Relaxed structures: Fm-3m NdSe(100) on Pm-3m TmMg(100)

4 cells of NdSe(100) on 5 of TmMg(100), with [01-1] along [012]; the film is strained by −0.8% and −0.8% in the plane and +0.4% along its normal. The learned potential PET-MAD placed the film on the substrate, for up to three pairs of terminations. DFT then relaxed up to 6 Å on each side of the interface, with the rest of the substrate held and the rest of the film rigid, and the same atoms of each slab alone.

The interface (20 Mg, 16 Nd, 16 Se and 20 Tm atoms), relaxed in r2SCAN+rVV10:
72
Lattice="3.7361 7.4722 0 -7.4722 3.7361 0 0 0 40.32" pbc="T T F"
Mg -1.868 1.868 7.312
Mg -5.604 5.604 7.312
Mg -1.868 5.604 7.312
Mg 1.868 5.604 7.312
Mg -1.868 9.341 7.312
Tm -0.002 0 9.308
Tm -3.738 3.736 9.308
Tm -0.002 3.737 9.308
Tm -3.738 7.473 9.308
Tm -0.002 7.473 9.308
Mg -1.867 1.868 11.256
Mg -5.603 5.604 11.256
Mg -1.867 5.604 11.256
Mg 1.87 5.604 11.256
Mg -1.867 9.34 11.256
Tm 0 0 13.167
Tm -3.736 3.736 13.167
Tm 0 3.736 13.167
Tm -3.736 7.472 13.167
Tm 0 7.472 13.167
Mg -1.868 1.868 15.035
Mg -5.604 5.604 15.035
Mg -1.868 5.604 15.035
Mg 1.868 5.604 15.035
Mg -1.868 9.34 15.035
Tm 0 7.472 16.809
Tm -3.688 3.749 16.894
Tm -0.048 3.722 16.894
Tm -3.75 7.52 16.894
Tm -3.723 11.16 16.894
Mg -5.604 5.604 18.576
Mg -1.901 1.728 18.734
Mg 1.728 5.636 18.734
Mg -1.836 5.743 18.734
Mg -1.729 9.308 18.734
Tm -0.135 3.554 20.482
Tm -3.601 3.917 20.483
Tm -3.918 7.607 20.482
Tm -3.556 11.073 20.482
Tm -0.001 7.472 20.675
Se -5.605 5.603 22.024
Se -1.87 3.735 23.104
Se -3.738 9.339 23.104
Se -0.002 7.471 23.431
Nd -0.903 1.021 23.468
Nd -4.76 2.834 23.469
Nd 1.021 4.636 23.469
Nd -2.837 6.449 23.469
Nd -1.87 3.734 26.185
Nd -3.738 9.339 26.185
Se -0.942 0.925 26.368
Se -4.665 2.794 26.368
Se 0.925 4.675 26.368
Nd -5.606 5.603 26.356
Se -2.798 6.544 26.368
Nd -0.002 7.471 26.379
Nd -0.936 0.932 29.302
Nd -4.672 2.801 29.302
Se -1.869 3.734 29.259
Nd 0.932 4.669 29.302
Se -5.606 5.602 29.259
Nd -2.804 6.537 29.302
Se -0.001 7.47 29.259
Se -3.738 9.338 29.259
Nd -1.871 3.738 32.177
Nd -5.607 5.606 32.177
Nd -0.003 7.474 32.177
Nd -3.739 9.342 32.177
Se -0.936 0.936 32.509
Se -4.672 2.804 32.509
Se 0.932 4.672 32.509
Se -2.804 6.54 32.509

The strained slab of Fm-3m NdSe(100) alone (16 Nd and 16 Se atoms), relaxed in r2SCAN+rVV10:
32
Lattice="3.7361 7.4722 0 -7.4722 3.7361 0 0 0 23.04" pbc="T T F"
Se -1.874 3.735 6.9
Se -5.61 5.603 6.899
Se -0.006 7.471 6.9
Se -3.742 9.339 6.899
Nd -0.94 0.933 7.332
Nd -4.676 2.801 7.332
Nd 0.928 4.669 7.332
Nd -2.808 6.537 7.332
Nd -1.873 3.733 10.007
Nd -5.609 5.601 10.007
Nd -0.005 7.469 10.007
Nd -3.741 9.337 10.007
Se -0.939 0.931 10.152
Se -4.675 2.799 10.152
Se 0.929 4.667 10.152
Se -2.807 6.535 10.152
Se -1.872 3.729 13.016
Se -5.609 5.598 13.016
Se -0.004 7.466 13.016
Se -3.741 9.334 13.016
Nd -0.939 0.928 13.058
Nd -4.675 2.796 13.058
Nd 0.929 4.664 13.058
Nd -2.807 6.532 13.058
Nd -1.874 3.733 15.934
Nd -5.61 5.601 15.934
Nd -0.006 7.47 15.934
Nd -3.742 9.338 15.934
Se -0.939 0.931 16.266
Se -4.675 2.799 16.266
Se 0.929 4.667 16.266
Se -2.807 6.536 16.266

The interface (20 Mg, 16 Nd, 16 Se and 20 Tm atoms), relaxed in r2SCAN+rVV10:
72
Lattice="3.7361 7.4722 0 -7.4722 3.7361 0 0 0 40.32" pbc="T T F"
Tm -0.003 0.002 7.368
Tm -3.739 3.739 7.368
Tm -0.003 3.739 7.368
Tm -3.739 7.475 7.368
Tm -0.003 7.475 7.368
Mg -1.869 1.871 9.248
Mg -5.605 5.608 9.248
Mg -1.869 5.608 9.248
Mg 1.867 5.608 9.248
Mg -1.869 9.344 9.248
Tm -3.742 3.738 11.182
Tm -0.006 3.738 11.182
Tm -3.742 7.474 11.182
Tm -0.006 7.474 11.182
Tm 3.73 7.474 11.182
Mg -1.868 1.868 13.124
Mg -5.604 5.604 13.124
Mg -1.868 5.604 13.124
Mg 1.868 5.604 13.124
Mg -1.868 9.34 13.124
Tm 0 0 14.992
Tm -3.736 3.736 14.992
Tm 0 3.736 14.992
Tm -3.736 7.472 14.992
Tm 0 7.472 14.992
Mg -1.804 1.856 16.803
Mg -5.611 5.538 16.813
Mg 1.872 5.659 16.801
Mg -1.924 9.339 16.811
Mg -1.867 5.608 16.894
Tm 0.109 3.732 18.647
Tm -3.721 3.613 18.652
Tm -3.864 7.469 18.654
Tm 0.018 7.585 18.652
Tm -3.737 11.184 18.778
Mg -1.865 5.619 20.257
Mg -5.456 5.383 20.731
Mg -2.044 9.158 20.74
Mg -1.642 2.013 20.761
Mg 1.692 5.781 20.768
Nd -3.693 11.121 23.262
Se -0.912 2.697 23.485
Se -4.64 4.585 23.477
Nd -1.832 5.502 23.536
Se 0.986 6.422 23.487
Se -2.749 8.323 23.477
Nd -5.556 7.373 23.558
Nd 0.035 9.238 23.556
Se -1.825 5.5 26.448
Se -3.694 11.104 26.35
Nd -0.9 2.691 26.494
Nd -4.634 4.575 26.49
Nd 0.982 6.428 26.496
Se -5.563 7.369 26.471
Nd -2.753 8.308 26.491
Se 0.041 9.237 26.47
Se -0.892 2.697 29.392
Se -4.628 4.565 29.392
Nd -1.826 5.5 29.434
Se 0.977 6.433 29.392
Nd -5.562 7.368 29.434
Se -2.76 8.301 29.392
Nd 0.042 9.236 29.434
Nd -3.694 11.104 29.434
Nd -0.893 2.701 32.309
Nd -4.63 4.569 32.309
Nd 0.975 6.437 32.309
Nd -2.761 8.305 32.309
Se -1.826 5.503 32.641
Se -5.562 7.371 32.641
Se 0.042 9.239 32.641
Se -3.694 11.107 32.641
